Relaxed structures from a DFT study of these cases:
- a 2-atom W cluster on Ta(110)
- a single W adatom on Ta(110)
- a 3-atom W cluster on Ta(110)
- a 4-atom W cluster on Ta(110)
- a 5-atom W cluster on Ta(110)
- a 6-atom W cluster on Ta(110)

They can include metastable forms and reference structures, such as a clean host or a free molecule. Learned potentials proposed many of the starting structures, and made any amorphous part.

A slab (Ta96W), relaxed in r2SCAN+rVV10 with the first 48 atoms held:
97
Lattice="11.4114 -8.0691 0 7.6076 10.7588 0 0 0 25.5" pbc="T T F"
Ta 7.608 -5.379 2
Ta 10.46 -5.379 2
Ta 3.804 -2.69 2
Ta 6.657 -2.69 2
Ta 9.51 -2.69 2
Ta 12.362 -2.69 2
Ta 0 0 2
Ta 2.853 0 2
Ta 5.706 0 2
Ta 8.559 0 2
Ta 11.411 0 2
Ta 14.264 0 2
Ta 1.902 2.69 2
Ta 4.755 2.69 2
Ta 7.608 2.69 2
Ta 10.46 2.69 2
Ta 13.313 2.69 2
Ta 16.166 2.69 2
Ta 3.804 5.379 2
Ta 6.657 5.379 2
Ta 9.51 5.379 2
Ta 12.362 5.379 2
Ta 5.706 8.069 2
Ta 8.559 8.069 2
Ta 9.51 -6.724 4.329
Ta 5.706 -4.035 4.329
Ta 8.559 -4.035 4.329
Ta 11.411 -4.035 4.329
Ta 1.902 -1.345 4.329
Ta 4.755 -1.345 4.329
Ta 7.608 -1.345 4.329
Ta 10.46 -1.345 4.329
Ta 13.313 -1.345 4.329
Ta 0.951 1.345 4.329
Ta 3.804 1.345 4.329
Ta 6.657 1.345 4.329
Ta 9.51 1.345 4.329
Ta 12.362 1.345 4.329
Ta 15.215 1.345 4.329
Ta 2.853 4.035 4.329
Ta 5.706 4.035 4.329
Ta 8.559 4.035 4.329
Ta 11.411 4.035 4.329
Ta 14.264 4.035 4.329
Ta 4.755 6.724 4.329
Ta 7.608 6.724 4.329
Ta 10.46 6.724 4.329
Ta 6.657 9.414 4.329
Ta 10.459 -5.379 6.629
Ta 6.657 -2.69 6.641
Ta 9.514 -2.69 6.643
Ta 12.363 -2.692 6.64
Ta 2.854 -0.001 6.629
Ta 5.704 0.004 6.643
Ta 8.537 -0.031 6.605
Ta 1.903 2.692 6.634
Ta 4.752 2.69 6.64
Ta 10.461 2.69 6.565
Ta 16.169 2.69 6.64
Ta 3.808 5.385 6.647
Ta 12.384 5.411 6.605
Ta 15.218 5.375 6.643
Ta 5.702 8.063 6.647
Ta 8.558 8.072 6.64
Ta 11.407 8.07 6.643
Ta 7.606 10.757 6.634
Ta 11.418 -0.002 6.668
Ta 14.26 0.003 6.676
Ta 7.603 2.696 6.668
Ta 13.318 2.684 6.668
Ta 6.661 5.377 6.676
Ta 9.502 5.382 6.668
Ta 9.444 1.252 8.798
Ta 11.477 4.128 8.798
Ta 9.515 -6.714 8.874
Ta 5.716 -4.02 8.897
Ta 8.55 -4.028 8.875
Ta 11.404 -4.043 8.874
Ta 4.764 -1.351 8.874
Ta 7.597 -1.359 8.897
Ta 10.511 -1.403 8.906
Ta 13.336 -1.393 8.895
Ta 1.91 -1.336 8.874
Ta 0.951 1.345 8.874
Ta 3.798 1.335 8.874
Ta 15.268 1.339 8.895
Ta 6.585 1.373 8.906
Ta 2.844 4.022 8.87
Ta 5.653 4.04 8.895
Ta 14.336 4.006 8.906
Ta 4.755 6.724 8.9
Ta 7.585 6.772 8.895
Ta 10.41 6.782 8.906
Ta 6.666 9.427 8.87
Ta 12.344 1.358 8.995
Ta 8.578 4.021 8.995
W 10.461 2.689 10.543

A slab (Ta96W), relaxed in RPBE with the first 48 atoms held:
97
Lattice="11.5673 -8.1793 0 7.7115 10.9058 0 0 0 25.8483" pbc="T T F"
Ta 7.712 -5.453 2.027
Ta 10.603 -5.452 2.027
Ta 3.856 -2.727 2.027
Ta 6.748 -2.727 2.027
Ta 9.64 -2.727 2.027
Ta 12.531 -2.727 2.027
Ta 0 0 2.027
Ta 2.892 0 2.027
Ta 5.784 0 2.027
Ta 8.676 0 2.027
Ta 11.567 0 2.027
Ta 14.459 0 2.027
Ta 1.928 2.727 2.027
Ta 4.82 2.727 2.027
Ta 7.712 2.727 2.027
Ta 10.603 2.727 2.027
Ta 13.495 2.727 2.027
Ta 16.387 2.727 2.027
Ta 3.856 5.452 2.027
Ta 6.748 5.452 2.027
Ta 9.64 5.452 2.027
Ta 12.531 5.452 2.027
Ta 5.784 8.179 2.027
Ta 8.676 8.179 2.027
Ta 9.64 -6.816 4.388
Ta 5.784 -4.09 4.388
Ta 8.676 -4.09 4.388
Ta 11.567 -4.09 4.388
Ta 1.928 -1.363 4.388
Ta 4.82 -1.363 4.388
Ta 7.712 -1.363 4.388
Ta 10.603 -1.363 4.388
Ta 13.495 -1.363 4.388
Ta 0.964 1.363 4.388
Ta 3.856 1.363 4.388
Ta 6.748 1.363 4.388
Ta 9.64 1.363 4.388
Ta 12.531 1.363 4.388
Ta 15.423 1.363 4.388
Ta 2.892 4.09 4.388
Ta 5.784 4.09 4.388
Ta 8.676 4.09 4.388
Ta 11.567 4.09 4.388
Ta 14.459 4.09 4.388
Ta 4.82 6.816 4.388
Ta 7.712 6.816 4.388
Ta 10.603 6.816 4.388
Ta 6.748 9.542 4.388
Ta 10.603 -5.453 6.723
Ta 6.748 -2.726 6.733
Ta 9.644 -2.728 6.736
Ta 12.532 -2.728 6.733
Ta 2.893 -0.001 6.723
Ta 5.781 0.004 6.735
Ta 8.654 -0.03 6.694
Ta 1.929 2.728 6.729
Ta 4.818 2.727 6.733
Ta 10.603 2.727 6.655
Ta 16.389 2.726 6.733
Ta 15.426 5.449 6.736
Ta 3.86 5.459 6.741
Ta 12.553 5.483 6.694
Ta 5.779 8.173 6.741
Ta 8.675 8.181 6.734
Ta 11.563 8.181 6.735
Ta 7.71 10.904 6.729
Ta 11.573 -0.001 6.762
Ta 14.455 0.003 6.767
Ta 7.709 2.731 6.762
Ta 13.498 2.722 6.762
Ta 6.752 5.45 6.768
Ta 9.634 5.454 6.763
Ta 9.576 1.273 8.929
Ta 11.631 4.18 8.929
Ta 9.645 -6.808 8.987
Ta 5.793 -4.076 9.005
Ta 8.669 -4.085 8.987
Ta 11.561 -4.098 8.987
Ta 1.934 -1.355 8.987
Ta 4.827 -1.368 8.987
Ta 7.702 -1.376 9.005
Ta 10.652 -1.42 9.015
Ta 13.514 -1.404 9.006
Ta 0.964 1.363 8.988
Ta 3.85 1.355 8.987
Ta 6.678 1.39 9.015
Ta 15.467 1.359 9.006
Ta 2.885 4.079 8.984
Ta 5.739 4.093 9.006
Ta 14.529 4.063 9.015
Ta 4.82 6.816 9.014
Ta 7.693 6.857 9.006
Ta 10.555 6.873 9.015
Ta 6.755 9.553 8.984
Ta 12.501 1.384 9.115
Ta 8.706 4.068 9.115
W 10.603 2.726 10.7

A slab (Ta96W), relaxed in PBEsol with the first 48 atoms held:
97
Lattice="11.3674 -8.038 0 7.5783 10.7173 0 0 0 25.4016" pbc="T T F"
Ta 7.579 -5.358 1.992
Ta 10.42 -5.358 1.992
Ta 3.789 -2.68 1.992
Ta 6.631 -2.68 1.992
Ta 9.473 -2.68 1.992
Ta 12.314 -2.68 1.992
Ta 0 0 1.992
Ta 2.842 0 1.992
Ta 5.684 0 1.992
Ta 8.526 0 1.992
Ta 11.367 0 1.992
Ta 14.209 0 1.992
Ta 1.895 2.68 1.992
Ta 4.737 2.68 1.992
Ta 7.579 2.68 1.992
Ta 10.42 2.68 1.992
Ta 13.262 2.68 1.992
Ta 16.104 2.68 1.992
Ta 3.789 5.358 1.992
Ta 6.631 5.358 1.992
Ta 9.473 5.358 1.992
Ta 12.314 5.358 1.992
Ta 5.684 8.038 1.992
Ta 8.526 8.038 1.992
Ta 9.473 -6.698 4.312
Ta 5.684 -4.019 4.312
Ta 8.526 -4.019 4.312
Ta 11.367 -4.019 4.312
Ta 1.895 -1.34 4.312
Ta 4.737 -1.34 4.312
Ta 7.579 -1.34 4.312
Ta 10.42 -1.34 4.312
Ta 13.262 -1.34 4.312
Ta 0.947 1.34 4.312
Ta 3.789 1.34 4.312
Ta 6.631 1.34 4.312
Ta 9.473 1.34 4.312
Ta 12.314 1.34 4.312
Ta 15.156 1.34 4.312
Ta 2.842 4.019 4.312
Ta 5.684 4.019 4.312
Ta 8.526 4.019 4.312
Ta 11.367 4.019 4.312
Ta 14.209 4.019 4.312
Ta 4.737 6.698 4.312
Ta 7.579 6.698 4.312
Ta 10.42 6.698 4.312
Ta 6.631 9.378 4.312
Ta 10.42 2.679 6.542
Ta 10.42 -5.359 6.605
Ta 6.631 -2.679 6.613
Ta 9.477 -2.68 6.616
Ta 12.316 -2.682 6.614
Ta 2.842 0 6.605
Ta 5.682 0.004 6.615
Ta 8.504 -0.031 6.579
Ta 11.376 -0.001 6.644
Ta 1.897 2.682 6.611
Ta 4.734 2.68 6.614
Ta 7.575 2.688 6.644
Ta 13.266 2.671 6.644
Ta 16.107 2.679 6.614
Ta 3.794 5.366 6.622
Ta 9.464 5.36 6.644
Ta 12.337 5.389 6.579
Ta 15.158 5.354 6.616
Ta 5.679 8.031 6.622
Ta 8.524 8.04 6.614
Ta 11.363 8.038 6.615
Ta 7.577 10.715 6.611
Ta 14.204 0.004 6.652
Ta 6.637 5.355 6.652
Ta 9.479 -6.691 8.839
Ta 8.517 -4.013 8.834
Ta 11.363 -4.027 8.838
Ta 1.899 -1.332 8.839
Ta 4.745 -1.345 8.834
Ta 0.947 1.34 8.838
Ta 3.783 1.333 8.838
Ta 9.41 1.25 8.771
Ta 2.838 4.013 8.835
Ta 11.431 4.109 8.771
Ta 6.635 9.383 8.835
Ta 5.696 -4.002 8.859
Ta 7.566 -1.357 8.859
Ta 10.467 -1.397 8.863
Ta 13.281 -1.383 8.858
Ta 15.204 1.336 8.858
Ta 6.562 1.364 8.863
Ta 5.637 4.023 8.858
Ta 14.279 3.995 8.863
Ta 4.737 6.699 8.864
Ta 7.559 6.741 8.858
Ta 10.374 6.756 8.863
Ta 12.295 1.353 8.96
Ta 8.545 4.005 8.96
W 10.42 2.68 10.518

A slab (Ta96W2), relaxed in r2SCAN+rVV10 with the first 48 atoms held:
98
Lattice="11.4114 -8.0691 0 7.6076 10.7588 0 0 0 25.5" pbc="T T F"
Ta 7.608 -5.379 2
Ta 10.46 -5.379 2
Ta 3.804 -2.69 2
Ta 6.657 -2.69 2
Ta 9.51 -2.69 2
Ta 12.362 -2.69 2
Ta 0 0 2
Ta 2.853 0 2
Ta 5.706 0 2
Ta 8.559 0 2
Ta 11.411 0 2
Ta 14.264 0 2
Ta 1.902 2.69 2
Ta 4.755 2.69 2
Ta 7.608 2.69 2
Ta 10.46 2.69 2
Ta 13.313 2.69 2
Ta 16.166 2.69 2
Ta 3.804 5.379 2
Ta 6.657 5.379 2
Ta 9.51 5.379 2
Ta 12.362 5.379 2
Ta 5.706 8.069 2
Ta 8.559 8.069 2
Ta 9.51 -6.724 4.329
Ta 5.706 -4.035 4.329
Ta 8.559 -4.035 4.329
Ta 11.411 -4.035 4.329
Ta 1.902 -1.345 4.329
Ta 4.755 -1.345 4.329
Ta 7.608 -1.345 4.329
Ta 10.46 -1.345 4.329
Ta 13.313 -1.345 4.329
Ta 0.951 1.345 4.329
Ta 3.804 1.345 4.329
Ta 6.657 1.345 4.329
Ta 9.51 1.345 4.329
Ta 12.362 1.345 4.329
Ta 15.215 1.345 4.329
Ta 2.853 4.035 4.329
Ta 5.706 4.035 4.329
Ta 8.559 4.035 4.329
Ta 11.411 4.035 4.329
Ta 14.264 4.035 4.329
Ta 4.755 6.724 4.329
Ta 7.608 6.724 4.329
Ta 10.46 6.724 4.329
Ta 6.657 9.414 4.329
Ta 10.457 -5.383 6.628
Ta 6.661 -2.689 6.638
Ta 9.519 -2.701 6.644
Ta 12.372 -2.696 6.648
Ta 0.004 0.004 6.628
Ta 2.865 0.002 6.638
Ta 5.71 -0.014 6.632
Ta 8.559 -0.038 6.623
Ta 17.108 0.006 6.649
Ta 1.91 2.687 6.64
Ta 4.759 2.701 6.648
Ta 7.61 2.694 6.596
Ta 10.458 2.686 6.597
Ta 13.309 2.678 6.648
Ta 16.158 2.692 6.64
Ta 9.51 5.417 6.623
Ta 12.359 5.393 6.632
Ta 15.203 5.377 6.638
Ta 8.55 8.08 6.644
Ta 11.407 8.069 6.637
Ta 11.425 -0.016 6.678
Ta 14.258 0.002 6.663
Ta 3.811 5.377 6.663
Ta 6.643 5.395 6.678
Ta 9.495 -6.713 8.876
Ta 11.409 -4.074 8.867
Ta 5.713 -4.015 8.882
Ta 8.548 -4.042 8.876
Ta 14.249 -4.047 8.9
Ta 4.747 -1.365 8.882
Ta 7.635 -1.393 8.916
Ta 10.527 -1.441 8.91
Ta 13.342 -1.36 8.905
Ta 1.913 -1.337 8.876
Ta 16.138 -1.33 8.905
Ta 0.966 1.333 8.876
Ta 6.667 1.324 8.876
Ta 9.486 1.257 8.884
Ta 3.8 1.37 8.893
Ta 15.231 1.357 8.9
Ta 18.072 1.384 8.867
Ta 14.269 4.009 8.893
Ta 8.583 4.122 8.884
Ta 11.402 4.055 8.876
Ta 7.542 6.82 8.91
Ta 10.434 6.772 8.916
Ta 12.379 1.348 8.955
Ta 5.69 4.031 8.955
W 7.834 2.648 10.791
W 10.234 2.732 10.792

A slab (Ta96W2), relaxed in RPBE with the first 48 atoms held:
98
Lattice="11.5673 -8.1793 0 7.7115 10.9058 0 0 0 25.8483" pbc="T T F"
Ta 7.712 -5.453 2.027
Ta 10.603 -5.452 2.027
Ta 3.856 -2.727 2.027
Ta 6.748 -2.727 2.027
Ta 9.64 -2.727 2.027
Ta 12.531 -2.727 2.027
Ta 0 0 2.027
Ta 2.892 0 2.027
Ta 5.784 0 2.027
Ta 8.676 0 2.027
Ta 11.567 0 2.027
Ta 14.459 0 2.027
Ta 1.928 2.727 2.027
Ta 4.82 2.727 2.027
Ta 7.712 2.727 2.027
Ta 10.603 2.727 2.027
Ta 13.495 2.727 2.027
Ta 16.387 2.727 2.027
Ta 3.856 5.452 2.027
Ta 6.748 5.452 2.027
Ta 9.64 5.452 2.027
Ta 12.531 5.452 2.027
Ta 5.784 8.179 2.027
Ta 8.676 8.179 2.027
Ta 9.64 -6.816 4.388
Ta 5.784 -4.09 4.388
Ta 8.676 -4.09 4.388
Ta 11.567 -4.09 4.388
Ta 1.928 -1.363 4.388
Ta 4.82 -1.363 4.388
Ta 7.712 -1.363 4.388
Ta 10.603 -1.363 4.388
Ta 13.495 -1.363 4.388
Ta 0.964 1.363 4.388
Ta 3.856 1.363 4.388
Ta 6.748 1.363 4.388
Ta 9.64 1.363 4.388
Ta 12.531 1.363 4.388
Ta 15.423 1.363 4.388
Ta 2.892 4.09 4.388
Ta 5.784 4.09 4.388
Ta 8.676 4.09 4.388
Ta 11.567 4.09 4.388
Ta 14.459 4.09 4.388
Ta 4.82 6.816 4.388
Ta 7.712 6.816 4.388
Ta 10.603 6.816 4.388
Ta 6.748 9.542 4.388
Ta 10.6 -5.457 6.722
Ta 6.752 -2.726 6.729
Ta 9.649 -2.738 6.737
Ta 12.54 -2.731 6.742
Ta 0.004 0.004 6.722
Ta 2.902 0.003 6.732
Ta 5.786 -0.014 6.723
Ta 8.674 -0.036 6.716
Ta 17.342 0.005 6.742
Ta 1.936 2.725 6.734
Ta 4.826 2.738 6.742
Ta 7.716 2.731 6.693
Ta 10.599 2.722 6.693
Ta 13.489 2.716 6.743
Ta 16.379 2.728 6.734
Ta 15.413 5.45 6.732
Ta 9.641 5.489 6.717
Ta 12.529 5.467 6.723
Ta 8.666 8.191 6.737
Ta 11.563 8.179 6.729
Ta 11.579 -0.013 6.774
Ta 14.452 0.003 6.755
Ta 3.862 5.45 6.755
Ta 6.735 5.467 6.774
Ta 9.625 -6.806 8.99
Ta 5.793 -4.069 8.993
Ta 8.668 -4.097 8.991
Ta 11.566 -4.128 8.98
Ta 14.449 -4.1 9.013
Ta 10.667 -1.455 9.021
Ta 1.935 -1.356 8.991
Ta 4.81 -1.384 8.993
Ta 7.736 -1.411 9.02
Ta 13.522 -1.373 9.015
Ta 16.36 -1.353 9.015
Ta 6.762 1.344 9
Ta 9.613 1.28 9.019
Ta 0.978 1.354 8.99
Ta 3.852 1.391 9.002
Ta 15.433 1.374 9.013
Ta 18.317 1.402 8.98
Ta 11.553 4.109 9
Ta 14.463 4.062 9.002
Ta 8.702 4.173 9.019
Ta 7.648 6.908 9.021
Ta 10.578 6.864 9.021
Ta 12.543 1.369 9.07
Ta 5.771 4.084 9.07
W 7.941 2.675 10.947
W 10.373 2.777 10.947

A slab (Ta96W2), relaxed in PBEsol with the first 48 atoms held:
98
Lattice="11.3674 -8.038 0 7.5783 10.7173 0 0 0 25.4016" pbc="T T F"
Ta 7.579 -5.358 1.992
Ta 10.42 -5.358 1.992
Ta 3.789 -2.68 1.992
Ta 6.631 -2.68 1.992
Ta 9.473 -2.68 1.992
Ta 12.314 -2.68 1.992
Ta 0 0 1.992
Ta 2.842 0 1.992
Ta 5.684 0 1.992
Ta 8.526 0 1.992
Ta 11.367 0 1.992
Ta 14.209 0 1.992
Ta 1.895 2.68 1.992
Ta 4.737 2.68 1.992
Ta 7.579 2.68 1.992
Ta 10.42 2.68 1.992
Ta 13.262 2.68 1.992
Ta 16.104 2.68 1.992
Ta 3.789 5.358 1.992
Ta 6.631 5.358 1.992
Ta 9.473 5.358 1.992
Ta 12.314 5.358 1.992
Ta 5.684 8.038 1.992
Ta 8.526 8.038 1.992
Ta 9.473 -6.698 4.312
Ta 5.684 -4.019 4.312
Ta 8.526 -4.019 4.312
Ta 11.367 -4.019 4.312
Ta 1.895 -1.34 4.312
Ta 4.737 -1.34 4.312
Ta 7.579 -1.34 4.312
Ta 10.42 -1.34 4.312
Ta 13.262 -1.34 4.312
Ta 0.947 1.34 4.312
Ta 3.789 1.34 4.312
Ta 6.631 1.34 4.312
Ta 9.473 1.34 4.312
Ta 12.314 1.34 4.312
Ta 15.156 1.34 4.312
Ta 2.842 4.019 4.312
Ta 5.684 4.019 4.312
Ta 8.526 4.019 4.312
Ta 11.367 4.019 4.312
Ta 14.209 4.019 4.312
Ta 4.737 6.698 4.312
Ta 7.579 6.698 4.312
Ta 10.42 6.698 4.312
Ta 6.631 9.378 4.312
Ta 10.416 -5.362 6.605
Ta 6.635 -2.679 6.608
Ta 9.483 -2.691 6.618
Ta 12.325 -2.686 6.622
Ta 0.004 0.004 6.604
Ta 2.853 0.004 6.613
Ta 5.689 -0.012 6.607
Ta 8.528 -0.037 6.598
Ta 14.202 0.003 6.638
Ta 17.041 0.007 6.622
Ta 1.902 2.677 6.615
Ta 4.741 2.692 6.623
Ta 7.581 2.686 6.575
Ta 10.417 2.673 6.575
Ta 13.257 2.667 6.623
Ta 16.096 2.682 6.615
Ta 3.796 5.356 6.638
Ta 9.471 5.396 6.599
Ta 12.309 5.371 6.607
Ta 15.145 5.355 6.613
Ta 8.515 8.05 6.618
Ta 11.363 8.037 6.608
Ta 11.382 -0.015 6.655
Ta 6.616 5.374 6.655
Ta 9.459 -6.688 8.84
Ta 11.368 -4.053 8.832
Ta 5.692 -3.998 8.842
Ta 8.516 -4.027 8.839
Ta 4.728 -1.361 8.842
Ta 1.904 -1.331 8.839
Ta 0.961 1.33 8.84
Ta 6.643 1.319 8.845
Ta 17.998 1.374 8.832
Ta 11.355 4.039 8.846
Ta 14.2 -4.029 8.863
Ta 7.602 -1.389 8.871
Ta 10.483 -1.432 8.872
Ta 13.288 -1.354 8.866
Ta 16.078 -1.325 8.866
Ta 9.448 1.254 8.854
Ta 12.33 1.341 8.92
Ta 15.165 1.35 8.863
Ta 3.785 1.367 8.853
Ta 5.668 4.018 8.92
Ta 14.213 3.993 8.853
Ta 8.551 4.105 8.854
Ta 10.397 6.748 8.871
Ta 7.515 6.791 8.872
W 7.798 2.637 10.757
W 10.2 2.722 10.757

A slab (Ta96W3), relaxed in r2SCAN+rVV10 with the first 48 atoms held:
99
Lattice="11.4114 -8.0691 0 7.6076 10.7588 0 0 0 25.5" pbc="T T F"
Ta 7.608 -5.379 2
Ta 10.46 -5.379 2
Ta 3.804 -2.69 2
Ta 6.657 -2.69 2
Ta 9.51 -2.69 2
Ta 12.362 -2.69 2
Ta 0 0 2
Ta 2.853 0 2
Ta 5.706 0 2
Ta 8.559 0 2
Ta 11.411 0 2
Ta 14.264 0 2
Ta 1.902 2.69 2
Ta 4.755 2.69 2
Ta 7.608 2.69 2
Ta 10.46 2.69 2
Ta 13.313 2.69 2
Ta 16.166 2.69 2
Ta 3.804 5.379 2
Ta 6.657 5.379 2
Ta 9.51 5.379 2
Ta 12.362 5.379 2
Ta 5.706 8.069 2
Ta 8.559 8.069 2
Ta 9.51 -6.724 4.329
Ta 5.706 -4.035 4.329
Ta 8.559 -4.035 4.329
Ta 11.411 -4.035 4.329
Ta 1.902 -1.345 4.329
Ta 4.755 -1.345 4.329
Ta 7.608 -1.345 4.329
Ta 10.46 -1.345 4.329
Ta 13.313 -1.345 4.329
Ta 0.951 1.345 4.329
Ta 3.804 1.345 4.329
Ta 6.657 1.345 4.329
Ta 9.51 1.345 4.329
Ta 12.362 1.345 4.329
Ta 15.215 1.345 4.329
Ta 2.853 4.035 4.329
Ta 5.706 4.035 4.329
Ta 8.559 4.035 4.329
Ta 11.411 4.035 4.329
Ta 14.264 4.035 4.329
Ta 4.755 6.724 4.329
Ta 7.608 6.724 4.329
Ta 10.46 6.724 4.329
Ta 6.657 9.414 4.329
Ta 7.607 -5.375 6.642
Ta 10.46 -5.378 6.649
Ta 5.679 -0.027 6.561
Ta 8.578 -0.014 6.59
Ta 14.262 0 6.648
Ta 7.624 2.724 6.561
Ta 13.309 2.688 6.642
Ta 16.166 2.69 6.627
Ta 9.518 5.383 6.64
Ta 12.361 5.38 6.642
Ta 5.712 8.068 6.637
Ta 11.411 8.06 6.64
Ta 7.611 10.753 6.637
Ta 13.304 -5.379 6.674
Ta 6.665 -2.701 6.663
Ta 9.517 -2.7 6.668
Ta 12.353 -2.684 6.667
Ta 15.211 -2.681 6.674
Ta 2.842 0.013 6.654
Ta 11.423 -0.004 6.668
Ta 4.72 2.715 6.659
Ta 10.473 2.686 6.663
Ta 6.641 5.386 6.654
Ta 8.568 8.062 6.655
Ta 6.624 1.368 8.702
Ta 12.307 -6.737 8.908
Ta 8.592 -4.077 8.91
Ta 11.406 -4.051 8.915
Ta 14.198 -3.988 8.927
Ta 4.74 -1.378 8.912
Ta 10.486 -1.363 8.931
Ta 1.898 -1.314 8.908
Ta 13.327 -1.334 8.915
Ta 16.16 -1.289 8.908
Ta 12.413 1.328 8.909
Ta 15.231 1.37 8.872
Ta 11.461 4.034 8.921
Ta 14.257 4.039 8.886
Ta 17.098 4.011 8.872
Ta 8.585 4.06 8.912
Ta 7.577 6.718 8.908
Ta 10.466 6.72 8.898
Ta 13.33 6.678 8.92
Ta 6.687 9.393 8.884
Ta 7.583 -1.323 8.96
Ta 3.732 1.369 8.966
Ta 9.481 1.362 8.96
Ta 5.659 4.094 8.966
W 5.798 0.28 10.769
W 7.373 2.51 10.768
W 8.325 0.165 10.934

A slab (Ta96W3), relaxed in RPBE with the first 48 atoms held:
99
Lattice="11.5673 -8.1793 0 7.7115 10.9058 0 0 0 25.8483" pbc="T T F"
Ta 7.712 -5.453 2.027
Ta 10.603 -5.452 2.027
Ta 3.856 -2.727 2.027
Ta 6.748 -2.727 2.027
Ta 9.64 -2.727 2.027
Ta 12.531 -2.727 2.027
Ta 0 0 2.027
Ta 2.892 0 2.027
Ta 5.784 0 2.027
Ta 8.676 0 2.027
Ta 11.567 0 2.027
Ta 14.459 0 2.027
Ta 1.928 2.727 2.027
Ta 4.82 2.727 2.027
Ta 7.712 2.727 2.027
Ta 10.603 2.727 2.027
Ta 13.495 2.727 2.027
Ta 16.387 2.727 2.027
Ta 3.856 5.452 2.027
Ta 6.748 5.452 2.027
Ta 9.64 5.452 2.027
Ta 12.531 5.452 2.027
Ta 5.784 8.179 2.027
Ta 8.676 8.179 2.027
Ta 9.64 -6.816 4.388
Ta 5.784 -4.09 4.388
Ta 8.676 -4.09 4.388
Ta 11.567 -4.09 4.388
Ta 1.928 -1.363 4.388
Ta 4.82 -1.363 4.388
Ta 7.712 -1.363 4.388
Ta 10.603 -1.363 4.388
Ta 13.495 -1.363 4.388
Ta 0.964 1.363 4.388
Ta 3.856 1.363 4.388
Ta 6.748 1.363 4.388
Ta 9.64 1.363 4.388
Ta 12.531 1.363 4.388
Ta 15.423 1.363 4.388
Ta 2.892 4.09 4.388
Ta 5.784 4.09 4.388
Ta 8.676 4.09 4.388
Ta 11.567 4.09 4.388
Ta 14.459 4.09 4.388
Ta 4.82 6.816 4.388
Ta 7.712 6.816 4.388
Ta 10.603 6.816 4.388
Ta 6.748 9.542 4.388
Ta 5.759 -0.028 6.65
Ta 10.603 -5.45 6.74
Ta 7.713 -5.449 6.734
Ta 2.883 0.013 6.745
Ta 8.692 -0.011 6.685
Ta 14.457 0 6.74
Ta 13.491 2.724 6.734
Ta 16.387 2.727 6.718
Ta 7.73 2.759 6.65
Ta 6.732 5.458 6.745
Ta 9.648 5.456 6.729
Ta 12.531 5.453 6.733
Ta 5.789 8.178 6.729
Ta 8.684 8.174 6.746
Ta 11.567 8.171 6.729
Ta 7.715 10.901 6.729
Ta 13.488 -5.453 6.764
Ta 6.754 -2.738 6.753
Ta 9.645 -2.733 6.76
Ta 12.522 -2.72 6.757
Ta 15.421 -2.719 6.765
Ta 11.576 -0.003 6.76
Ta 4.789 2.748 6.754
Ta 10.616 2.724 6.753
Ta 6.713 1.387 8.83
Ta 12.483 -6.826 9.016
Ta 8.709 -4.126 9.015
Ta 11.566 -4.098 9.023
Ta 14.404 -4.05 9.033
Ta 4.81 -1.396 9.032
Ta 10.623 -1.377 9.042
Ta 13.503 -1.358 9.023
Ta 1.922 -1.329 9.014
Ta 16.38 -1.314 9.016
Ta 12.577 1.344 9.015
Ta 15.437 1.386 8.981
Ta 8.703 4.11 9.032
Ta 11.616 4.091 9.027
Ta 14.455 4.092 8.995
Ta 17.334 4.069 8.981
Ta 7.678 6.811 9.015
Ta 10.61 6.812 9.002
Ta 13.511 6.77 9.027
Ta 6.774 9.524 8.995
Ta 7.684 -1.337 9.088
Ta 3.791 1.377 9.082
Ta 9.605 1.381 9.088
Ta 5.749 4.146 9.082
W 5.877 0.273 10.916
W 7.485 2.547 10.916
W 8.427 0.176 11.092
